Relaxed structures: Pnma SrSnO3(001) on I-42d CuAlS2(101)

2 cells of SrSnO3(001) on 3 of CuAlS2(101), with [110] along [1-3-1]; the film is strained by +2.3% and −2.0% in the plane and +0.0% along its normal. The learned potential PET-MAD placed the film on the substrate, for up to three pairs of terminations. DFT then relaxed up to 6 Å on each side of the interface, with the rest of the substrate held and the rest of the film rigid, and the same atoms of each slab alone.

The interface (24 Al, 24 Cu, 84 O, 48 S, 28 Sn and 28 Sr atoms), relaxed in r2SCAN+rVV10:
236
Lattice="7.9158 5.8518 0 -7.9158 5.8518 0 0 0 51.84" pbc="T T F"
S -1.652 3.98 6.795
S 3.625 3.98 6.795
S 0.986 9.832 6.795
Cu -0.097 2.683 7.404
Cu -2.736 8.535 7.404
Cu 2.542 8.535 7.404
Cu -5.603 5.254 8.033
Cu -0.326 5.254 8.033
Cu 4.951 5.254 8.033
S 1.429 1.525 8.334
S -1.209 7.377 8.334
S 4.068 7.377 8.334
Al -2.554 3.387 8.737
Al 2.724 3.387 8.737
Al 0.085 9.239 8.737
S -3.888 5.112 9.451
S 1.389 5.112 9.451
S 6.666 5.112 9.451
Al -0.009 1.062 10.032
Al -2.648 6.914 10.032
Al 2.629 6.914 10.032
S -1.331 2.801 10.59
S -3.969 8.653 10.59
S 1.308 8.653 10.59
Cu -5.279 4.571 11.194
Cu -0.001 4.571 11.194
Cu 5.276 4.571 11.194
S -6.631 6.326 11.789
S -1.354 6.326 11.789
S 3.923 6.326 11.789
Cu -2.639 2.234 12.377
Cu 2.639 2.234 12.377
Cu 0 8.086 12.377
S -3.958 4.01 12.997
S 1.319 4.01 12.997
S -1.319 9.862 12.997
Al -2.639 5.755 13.555
Al 2.639 5.755 13.555
Al 0 11.607 13.555
S -1.285 1.663 14.144
S -3.923 7.515 14.144
S 1.354 7.515 14.144
Al 0 3.424 14.733
Al -2.639 9.276 14.733
Al 2.639 9.276 14.733
S -6.597 5.169 15.29
S -1.319 5.169 15.29
S 3.958 5.169 15.29
Cu -5.277 6.945 15.91
Cu 0 6.945 15.91
Cu 5.277 6.945 15.91
S 1.285 2.853 16.499
S -1.354 8.705 16.499
S 3.923 8.705 16.499
Cu -2.639 4.614 17.088
Cu 2.639 4.614 17.088
Cu 0 10.466 17.088
S -3.958 6.39 17.707
S 1.319 6.39 17.707
S 6.597 6.39 17.707
Al 0 2.283 18.265
Al -2.639 8.134 18.265
Al 2.639 8.134 18.265
S -1.285 4.043 18.854
S 3.993 4.043 18.854
S 1.354 9.895 18.854
Al -5.274 5.8 19.44
Al 0.011 5.8 19.447
Al 5.256 5.816 19.436
S 1.35 1.723 19.983
S -1.319 7.538 20.01
S 3.944 7.564 20.021
Cu -2.637 3.483 20.608
Cu 2.76 3.417 20.711
Cu 0.051 9.279 20.668
S -4.002 5.223 21.207
S 1.386 5.224 21.152
S 6.522 5.17 21.174
Cu -0.119 1.134 21.624
Cu -2.607 6.951 21.821
Cu 2.555 7.096 21.823
S -1.246 2.989 22.377
S -3.898 8.707 22.584
S 1.179 8.738 22.571
Al -5.398 4.652 22.896
Al 0.068 4.762 22.901
Al 5.261 4.733 22.997
S -6.72 6.397 23.383
S 4.036 6.546 23.527
S -1.227 6.373 23.568
Al 2.373 2.288 24.074
Al -2.584 2.449 24.085
S 1.599 4.374 24.59
Al -0.051 8.104 24.602
S -4.053 4.199 24.681
S -1.154 10.295 24.688
O -1.691 1.979 25.543
O 1.43 7.83 25.619
O -5.555 7.543 25.75
O -1.236 7.642 25.977
Sr 4.123 6.122 26.481
Sr 0.298 0.47 26.639
O 4.238 3.445 26.626
Sr -3.49 6.558 26.637
Sn 2.252 3.267 27.013
Sr 0.263 6 26.954
Sn 2.196 9.138 26.955
Sn -1.668 9.275 27.018
Sn -1.836 3.198 27.117
O 4.119 8.538 27.171
O 0.227 3.299 27.302
O 0.285 9.77 27.399
O -1.984 5.049 27.907
O -5.246 5.064 27.939
O 2.433 5.05 28.02
O 5.83 5.164 28.042
O 2.537 2.09 28.623
O 2.065 7.9 28.593
O -1.975 7.959 28.633
O -1.8 2.175 28.792
O 0.276 0.459 29.277
O 0.189 6.104 29.419
Sr -3.83 3.345 29.732
Sn -5.68 6.19 29.686
Sn 2.191 6.224 29.749
Sn 6.204 6.243 29.741
Sr 4.212 3.552 29.753
Sn -1.777 6.201 29.761
Sr 0.196 8.945 29.849
Sr 0.275 3.094 29.874
O 4.181 6.223 30.115
O -3.723 6.014 30.165
O -5.989 4.546 30.969
O -1.485 4.555 31.01
O 2.008 4.571 31.002
O -1.504 10.434 30.991
O -1.45 1.626 31.363
O 1.927 1.624 31.364
O -1.45 7.478 31.363
O 1.927 7.476 31.364
O -3.72 3.169 32.205
O 4.196 3.169 32.205
Sn -1.742 3.262 32.618
Sn 2.217 3.262 32.618
Sr -7.675 6.008 32.58
Sr 0.24 6.008 32.58
Sn -1.741 9.114 32.618
Sn 2.217 9.113 32.618
Sr -3.719 6.365 32.654
Sr 4.197 6.365 32.654
O 0.238 3.36 33.028
O 0.238 9.212 33.028
O -5.411 4.904 33.867
O -2.035 4.899 33.87
O 2.504 4.904 33.867
O 5.881 4.899 33.87
O -2.035 1.972 34.222
O 2.51 1.975 34.224
O -2.035 7.824 34.222
O 2.51 7.827 34.224
O 0.237 0.44 35.063
O 0.237 6.292 35.063
Sr -3.721 3.442 35.439
Sr 4.195 3.442 35.439
Sr 0.239 3.083 35.514
Sn -5.699 6.188 35.476
Sn -1.741 6.188 35.476
Sn 2.216 6.188 35.476
Sn 6.175 6.188 35.476
Sr 0.239 8.935 35.514
O -3.72 6.087 35.887
O 4.196 6.087 35.887
O -5.989 4.549 36.727
O 1.927 4.549 36.727
O -1.445 4.552 36.73
O -1.445 10.404 36.73
O -1.45 1.626 37.081
O 1.927 1.624 37.081
O -1.45 7.478 37.081
O 1.927 7.476 37.081
O -3.72 3.169 37.922
O 4.196 3.169 37.922
Sn -1.742 3.262 38.335
Sn 2.217 3.262 38.335
Sr -7.675 6.008 38.297
Sr 0.24 6.008 38.297
Sn -1.741 9.114 38.335
Sn 2.217 9.113 38.335
Sr -3.719 6.365 38.371
Sr 4.197 6.365 38.371
O 0.238 3.36 38.746
O 0.238 9.212 38.746
O -5.411 4.904 39.584
O -2.035 4.899 39.588
O 2.504 4.904 39.584
O 5.881 4.899 39.588
O -2.035 1.972 39.939
O 2.51 1.975 39.941
O -2.035 7.824 39.939
O 2.51 7.827 39.941
O 0.237 0.488 40.786
O 0.237 6.34 40.786
Sr 0.238 3.02 41.165
Sr -3.72 3.415 41.167
Sr 4.196 3.415 41.167
Sn -5.699 6.185 41.207
Sn -1.741 6.185 41.208
Sn 2.217 6.185 41.207
Sn 6.174 6.185 41.208
Sr 0.238 8.872 41.165
O -3.72 6.021 41.654
O 4.196 6.021 41.654
O -5.99 4.442 42.262
O -1.447 4.443 42.263
O 1.926 4.442 42.262
O -1.447 10.294 42.263
O -1.52 1.61 42.875
O 1.994 1.611 42.874
O -1.52 7.462 42.875
O 1.994 7.462 42.874
O -3.719 2.948 43.922
O -3.719 8.8 43.922
Sn -1.678 3.404 43.975
Sn 2.157 3.405 43.976
Sn -1.678 9.255 43.975
Sn 2.157 9.256 43.976
Sr -3.719 6.251 44.158
Sr 4.197 6.251 44.158
Sr 0.238 0.356 44.312
Sr 0.238 6.208 44.312
O 0.239 2.889 44.554
O 0.239 8.741 44.554
O -5.634 5.046 45.029
O -1.804 5.045 45.03
O 2.282 5.046 45.029
O 6.112 5.045 45.03

The strained slab of Pnma SrSnO3(001) alone (84 O, 28 Sn and 28 Sr atoms), relaxed in r2SCAN+rVV10:
140
Lattice="7.9158 5.8518 0 -7.9158 5.8518 0 0 0 33.6" pbc="T T F"
O -1.681 1.474 7.245
O -5.779 7.326 7.245
O -1.681 7.326 7.245
O 2.137 7.327 7.245
O -3.73 3.588 7.737
O 4.186 3.588 7.737
Sr 4.186 6.15 7.924
Sr -3.729 6.15 7.924
Sr 0.228 0.253 8.102
Sr 0.228 6.104 8.102
Sn -1.811 3.102 8.307
Sn 2.267 3.102 8.308
Sn -1.811 8.954 8.307
Sn 2.267 8.954 8.308
O 0.228 3.544 8.377
O 0.228 9.396 8.377
O -5.481 4.9 9.394
O -1.979 4.9 9.395
O 2.435 4.9 9.394
O 5.937 4.9 9.394
O -2.039 2.068 10.018
O 2.495 2.068 10.019
O -2.039 7.92 10.018
O 2.495 7.92 10.019
O 0.228 0.483 10.615
O 0.228 6.335 10.615
Sr 0.227 3.093 11.108
Sr -3.73 3.489 11.107
Sr 4.186 3.489 11.107
Sn -5.71 6.173 11.061
Sn -1.75 6.173 11.061
Sn 2.206 6.173 11.061
Sn 6.166 6.173 11.062
Sr 0.227 8.945 11.108
O -3.73 6.016 11.49
O 4.186 6.016 11.49
O -6.013 4.542 12.331
O -1.447 4.544 12.332
O 1.903 4.542 12.331
O -1.447 10.395 12.332
O -1.461 1.597 12.691
O 1.916 1.595 12.691
O -1.461 7.449 12.691
O 1.916 7.447 12.691
O -3.73 3.14 13.532
O 4.186 3.14 13.532
Sn -1.752 3.232 13.945
Sn 2.207 3.232 13.945
Sr -7.686 5.979 13.907
Sr 0.23 5.979 13.907
Sn -1.752 9.084 13.945
Sn 2.207 9.084 13.945
Sr -3.73 6.336 13.981
Sr 4.186 6.336 13.981
O 0.227 3.33 14.355
O 0.227 9.182 14.355
O -5.422 4.875 15.194
O -2.046 4.87 15.198
O 2.494 4.875 15.194
O 5.87 4.87 15.198
O -2.045 1.943 15.549
O -2.045 7.795 15.549
O 2.499 1.946 15.551
O 2.499 7.798 15.551
O 0.227 0.41 16.39
O 0.227 6.262 16.39
Sr 0.229 3.054 16.841
Sr -3.732 3.413 16.766
Sr 4.184 3.413 16.766
Sn -5.71 6.158 16.803
Sn -1.752 6.159 16.803
Sn 2.206 6.158 16.803
Sn 6.164 6.159 16.803
Sr 0.229 8.906 16.841
O -3.73 6.058 17.214
O 4.186 6.058 17.214
O -6 4.519 18.054
O -1.456 4.523 18.057
O 1.916 4.519 18.054
O -1.456 10.374 18.057
O -1.461 1.597 18.408
O 1.916 1.595 18.409
O -1.461 7.449 18.408
O 1.916 7.447 18.409
O -3.73 3.14 19.249
O 4.186 3.14 19.249
Sr -7.686 5.979 19.624
Sr 0.23 5.979 19.624
Sn -1.752 3.232 19.662
Sn 2.207 3.232 19.662
Sr -3.73 6.336 19.698
Sr 4.186 6.336 19.698
Sn -1.752 9.084 19.662
Sn 2.207 9.084 19.662
O 0.227 3.33 20.073
O 0.227 9.182 20.073
O -5.422 4.875 20.912
O -2.046 4.87 20.915
O 2.494 4.875 20.912
O 5.87 4.87 20.915
O -2.045 1.943 21.267
O 2.499 1.946 21.268
O -2.045 7.795 21.267
O 2.499 7.798 21.268
O 0.227 0.458 22.113
O 0.227 6.31 22.113
Sr 0.227 2.991 22.493
Sr -3.731 3.386 22.494
Sr 4.185 3.386 22.494
Sn -5.709 6.156 22.534
Sn -1.752 6.155 22.535
Sn 2.207 6.156 22.534
Sn 6.164 6.155 22.535
Sr 0.227 8.843 22.493
O -3.73 5.992 22.981
O 4.185 5.992 22.981
O -1.457 4.413 23.59
O 1.915 4.412 23.59
O -1.457 10.265 23.59
O 1.915 10.264 23.59
O -1.531 1.581 24.202
O 1.983 1.581 24.201
O -1.531 7.432 24.202
O 1.983 7.433 24.201
O -3.73 2.918 25.249
O -3.73 8.77 25.249
Sn -1.689 3.374 25.302
Sn 2.147 3.375 25.303
Sn -1.688 9.226 25.302
Sn 2.147 9.227 25.303
Sr -3.73 6.221 25.486
Sr 4.186 6.221 25.486
Sr 0.227 0.327 25.639
Sr 0.227 6.179 25.639
O 0.229 2.86 25.881
O 0.229 8.711 25.881
O -5.645 5.017 26.356
O -1.815 5.016 26.357
O 2.271 5.017 26.356
O 6.101 5.016 26.357

The interface (24 Al, 24 Cu, 84 O, 48 S, 28 Sn and 28 Sr atoms), relaxed in r2SCAN+rVV10:
236
Lattice="7.9158 5.8518 0 -7.9158 5.8518 0 0 0 51.84" pbc="T T F"
S -1.652 3.98 6.718
S 3.625 3.98 6.718
S 0.986 9.832 6.718
Cu -0.097 2.683 7.328
Cu -2.736 8.535 7.328
Cu 2.542 8.535 7.328
Cu -5.603 5.254 7.956
Cu -0.326 5.254 7.956
Cu 4.951 5.254 7.956
S 1.429 1.525 8.257
S -1.209 7.377 8.257
S 4.068 7.377 8.257
Al -2.554 3.387 8.661
Al 2.724 3.387 8.661
Al 0.085 9.239 8.661
S -3.888 5.112 9.374
S 1.389 5.112 9.374
S 6.666 5.112 9.374
Al -0.009 1.062 9.956
Al -2.648 6.914 9.956
Al 2.629 6.914 9.956
S -1.331 2.801 10.513
S -3.969 8.653 10.513
S 1.308 8.653 10.513
Cu -5.279 4.571 11.117
Cu -0.001 4.571 11.117
Cu 5.276 4.571 11.117
S -6.631 6.326 11.712
S -1.354 6.326 11.712
S 3.923 6.326 11.712
Cu -2.639 2.234 12.301
Cu 2.639 2.234 12.301
Cu 0 8.086 12.301
S -3.958 4.01 12.921
S 1.319 4.01 12.921
S -1.319 9.862 12.921
Al -2.639 5.755 13.479
Al 2.639 5.755 13.479
Al 0 11.607 13.479
S -1.285 1.663 14.067
S -3.923 7.515 14.067
S 1.354 7.515 14.067
Al 0 3.424 14.656
Al -2.639 9.276 14.656
Al 2.639 9.276 14.656
S -6.597 5.169 15.214
S -1.319 5.169 15.214
S 3.958 5.169 15.214
Cu -5.277 6.945 15.834
Cu 0 6.945 15.834
Cu 5.277 6.945 15.834
S 1.285 2.853 16.422
S -1.354 8.705 16.422
S 3.923 8.705 16.422
Cu -2.639 4.614 17.011
Cu 2.639 4.614 17.011
Cu 0 10.466 17.011
S -3.958 6.39 17.631
S 1.319 6.39 17.631
S 6.597 6.39 17.631
Al 0 2.283 18.189
Al -2.639 8.134 18.189
Al 2.639 8.134 18.189
S -1.285 4.043 18.778
S 3.993 4.043 18.778
S 1.354 9.895 18.778
Al -0.015 5.813 19.347
Al 5.254 5.818 19.351
Al -5.19 5.737 19.465
S 1.39 1.693 19.846
S -1.32 7.555 19.949
S 3.989 7.605 19.918
Cu 2.689 3.439 20.577
Cu -2.669 3.615 20.594
Cu 0.063 9.304 20.573
S 6.49 5.139 21.122
S 1.35 5.246 21.056
Cu -0.089 1.074 21.41
S -4.128 5.168 21.358
Cu 2.551 7.094 21.627
Cu -2.698 6.877 21.664
S -1.151 2.933 22.232
S -3.988 8.659 22.416
S 1.366 8.889 22.453
Al 5.094 4.679 22.838
Al 0.046 4.783 22.822
S -6.82 6.495 23.273
S -1.249 6.447 23.422
S 3.913 6.497 23.373
Al -5.551 4.665 23.712
Al -2.513 2.225 23.856
Al 2.323 2.351 23.958
Al -0.039 8.193 24.018
S 1.649 4.505 24.479
S -3.312 4.238 24.551
S -1.439 10.009 24.65
O -2.104 1.591 25.449
O -6.129 4.633 25.452
O 0.759 7.819 25.524
O 2.246 1.824 25.631
O -2.535 7.245 25.927
Sr -0.07 0.468 26.33
O -0.376 3.498 26.524
Sr 3.915 6.131 26.59
Sr -0.506 6.067 26.7
Sn -2.328 3.14 26.778
Sn 1.617 3.305 26.829
Sr -4.36 6.015 26.768
Sn -2.457 8.959 26.801
Sn 1.722 9.005 26.8
O 3.592 3.729 27.175
O 3.617 8.575 27.228
O 6.049 4.788 27.883
O -1.883 1.758 28.19
O 1.304 1.77 28.161
O -2.314 4.728 28.164
O 1.116 7.616 28.157
O 1.478 10.476 28.229
O 1.313 4.717 28.265
O -1.983 7.881 28.46
O 3.635 6.078 29.148
O -4.326 6.226 29.262
Sr -0.373 3.281 29.572
Sn -6.31 6.233 29.629
Sn 1.627 6.235 29.605
Sn 5.615 6.211 29.578
Sr -0.29 9.199 29.62
Sr 3.586 3.409 29.716
Sr -4.28 3.453 29.701
Sn -2.337 6.268 29.665
O -0.368 6.068 30.036
O 7.565 6.034 30.052
O -2.615 1.957 30.891
O 1.866 1.98 30.899
O 1.929 7.828 30.877
O -2.69 7.771 31.009
O -6.004 4.899 31.223
O -2.627 4.9 31.224
O 1.912 4.899 31.223
O 5.289 4.9 31.224
O -0.357 3.356 32.064
O -0.357 9.207 32.064
Sr -4.313 6.368 32.439
Sr 3.603 6.368 32.439
Sn -2.336 3.263 32.477
Sn 1.621 3.263 32.477
Sr -0.357 6.011 32.514
Sr 7.559 6.011 32.514
Sn -2.336 9.115 32.477
Sn 1.621 9.115 32.477
O 3.6 3.165 32.888
O 3.6 9.017 32.888
O -2.049 1.621 33.727
O 1.328 1.626 33.73
O -2.049 7.473 33.727
O 1.328 7.477 33.73
O -2.044 4.549 34.083
O 5.872 4.549 34.083
O 1.328 4.553 34.081
O 1.328 10.404 34.081
O -4.316 6.085 34.923
O 3.6 6.085 34.923
Sr -0.359 3.082 35.298
Sn -6.294 6.189 35.336
Sn -2.337 6.189 35.335
Sn 1.622 6.189 35.336
Sn 5.579 6.189 35.335
Sr -0.359 8.934 35.298
Sr -4.314 3.441 35.373
Sr 3.602 3.441 35.373
O -0.357 0.438 35.746
O -0.357 6.289 35.746
O -2.626 1.976 36.587
O 1.918 1.973 36.59
O -2.626 7.828 36.587
O 1.918 7.825 36.59
O -6.004 4.899 36.94
O -2.627 4.9 36.941
O 1.912 4.899 36.94
O 5.289 4.9 36.941
O -0.357 3.356 37.782
O -0.357 9.207 37.782
Sn -2.336 3.263 38.195
Sn 1.621 3.263 38.195
Sr -0.357 6.011 38.231
Sr 7.559 6.011 38.231
Sr -4.313 6.368 38.157
Sr 3.603 6.368 38.157
Sn -2.336 9.115 38.195
Sn 1.621 9.115 38.195
O 3.6 3.165 38.605
O 3.6 9.017 38.605
O -2.049 1.621 39.444
O 1.328 1.626 39.447
O -2.049 7.473 39.444
O 1.328 7.477 39.447
O -2.044 4.549 39.8
O 5.872 4.549 39.8
O 1.328 4.553 39.799
O 1.328 10.404 39.799
O -4.326 6.17 40.61
O 3.59 6.17 40.61
Sr -0.352 3.09 41.028
Sr -4.287 3.386 41.043
Sr 3.629 3.386 41.043
Sr -0.352 8.941 41.028
Sn -6.285 6.167 41.066
Sn -2.343 6.203 41.055
Sn 1.631 6.167 41.066
Sn 5.572 6.203 41.055
O -0.352 0.37 41.488
O -0.352 6.222 41.488
O 1.857 2.049 42.117
O 1.857 7.901 42.117
O -2.816 4.816 42.415
O 5.1 4.816 42.415
O -2.5 1.879 42.551
O -2.5 7.731 42.551
O -5.992 4.902 42.846
O 1.923 4.902 42.846
O -0.35 3.434 43.618
O -0.35 9.285 43.618
Sn 1.677 3.073 43.839
Sn 1.677 8.925 43.839
Sn -2.376 3.557 43.889
Sn -2.376 9.409 43.889
Sr -0.35 0.287 43.99
Sr -0.35 6.139 43.99
Sr -4.259 6.302 44.176
Sr 3.657 6.302 44.176
O 3.658 3.039 44.367
O 3.658 8.89 44.367
O 1.454 1.486 44.958
O 1.454 7.338 44.958
O -2.254 5.117 45.09
O 5.662 5.117 45.09

The strained slab of Pnma SrSnO3(001) alone (84 O, 28 Sn and 28 Sr atoms), relaxed in r2SCAN+rVV10:
140
Lattice="7.9158 5.8518 0 -7.9158 5.8518 0 0 0 33.6" pbc="T T F"
O -2.394 7.237 7.077
O 5.522 7.236 7.077
O -6.132 5.027 7.151
O 1.784 5.027 7.151
O -0.404 3.477 7.798
O -0.404 9.329 7.798
Sr -0.4 6.069 7.967
Sr 7.516 6.069 7.967
Sr -4.323 6.217 8.134
Sr 3.593 6.216 8.134
Sn -2.289 2.964 8.238
Sn -2.289 8.816 8.238
Sn 1.582 3.443 8.265
Sn 1.583 9.294 8.265
O 3.601 3.083 8.478
O 3.602 8.934 8.479
O 1.332 1.62 9.277
O 1.332 7.472 9.277
O -2.203 4.68 9.548
O 5.712 4.68 9.547
O -1.863 1.78 9.774
O -1.864 7.633 9.774
O 1.448 4.484 9.98
O 1.448 10.335 9.98
O -4.315 6.204 10.653
O 3.6 6.204 10.653
Sn -6.301 6.217 11.044
Sn 1.615 6.217 11.044
Sr -0.362 3.229 11.075
Sr -4.303 3.417 11.08
Sr 3.613 3.417 11.08
Sn -2.33 6.189 11.071
Sn 5.586 6.189 11.071
Sr -0.361 9.081 11.074
O -0.349 6.104 11.481
O 7.567 6.103 11.48
O 1.858 2.002 12.274
O 1.858 7.853 12.274
O -2.638 7.794 12.389
O 5.279 7.794 12.389
O -6.001 4.903 12.67
O -2.624 4.904 12.671
O 1.915 4.903 12.67
O 5.292 4.904 12.671
O -0.354 3.36 13.511
O -0.354 9.211 13.511
Sn -2.333 3.267 13.925
Sn 1.624 3.267 13.925
Sr -4.31 6.372 13.886
Sr 3.606 6.372 13.886
Sn -2.333 9.119 13.925
Sn 1.624 9.119 13.925
Sr -0.354 6.015 13.961
Sr 7.562 6.015 13.961
O 3.603 3.169 14.335
O 3.603 9.021 14.335
O -2.046 1.625 15.174
O 1.33 1.629 15.177
O -2.046 7.477 15.174
O 1.33 7.481 15.177
O -2.041 4.553 15.53
O 1.331 4.556 15.529
O 5.875 4.553 15.53
O 1.33 10.408 15.529
O -4.313 6.089 16.37
O 3.603 6.089 16.37
Sr -0.356 3.086 16.745
Sr -0.356 8.938 16.745
Sr -4.311 3.445 16.82
Sr 3.605 3.445 16.82
Sn -6.291 6.192 16.783
Sn -2.334 6.193 16.782
Sn 1.624 6.192 16.783
Sn 5.582 6.193 16.782
O -0.354 0.441 17.193
O -0.354 6.293 17.193
O -2.624 1.98 18.034
O 1.92 1.977 18.037
O -2.624 7.832 18.034
O 1.92 7.829 18.037
O -6.001 4.903 18.387
O -2.624 4.904 18.388
O 1.915 4.903 18.387
O 5.292 4.904 18.388
O -0.354 3.36 19.229
O -0.354 9.211 19.229
Sn -2.333 3.267 19.642
Sn 1.624 3.267 19.642
Sr -4.31 6.372 19.604
Sr 3.606 6.372 19.604
Sn -2.333 9.119 19.642
Sn 1.624 9.119 19.642
Sr -0.354 6.015 19.678
Sr 7.562 6.015 19.678
O 3.603 3.169 20.052
O 3.603 9.021 20.052
O -2.046 1.625 20.891
O 1.33 1.629 20.895
O -2.046 7.477 20.891
O 1.33 7.481 20.895
O -2.041 4.553 21.248
O 1.331 4.556 21.246
O 5.875 4.553 21.248
O 1.33 10.408 21.246
O -4.323 6.174 22.057
O 3.593 6.174 22.057
Sr -0.35 3.094 22.475
Sr -4.284 3.39 22.491
Sr 3.632 3.39 22.491
Sn -6.282 6.171 22.513
Sn -2.341 6.207 22.502
Sn 1.634 6.171 22.513
Sn 5.575 6.207 22.502
Sr -0.35 8.945 22.475
O -0.349 0.374 22.935
O -0.349 6.226 22.935
O 1.86 2.053 23.565
O 1.86 7.905 23.565
O -2.813 4.819 23.862
O 5.103 4.819 23.862
O -2.497 1.883 23.998
O -2.497 7.735 23.998
O -5.99 4.905 24.293
O 1.926 4.905 24.293
O -0.347 3.438 25.066
O -0.347 9.289 25.066
Sn 1.68 3.077 25.286
Sn -2.373 3.561 25.336
Sn 1.68 8.929 25.286
Sn -2.373 9.413 25.336
Sr -0.347 0.291 25.437
Sr -0.347 6.143 25.437
Sr -4.256 6.306 25.623
Sr 3.66 6.306 25.623
O 3.661 3.042 25.815
O 3.661 8.894 25.815
O 1.457 1.49 26.405
O 1.457 7.342 26.405
O -2.251 5.121 26.538
O 5.665 5.121 26.538
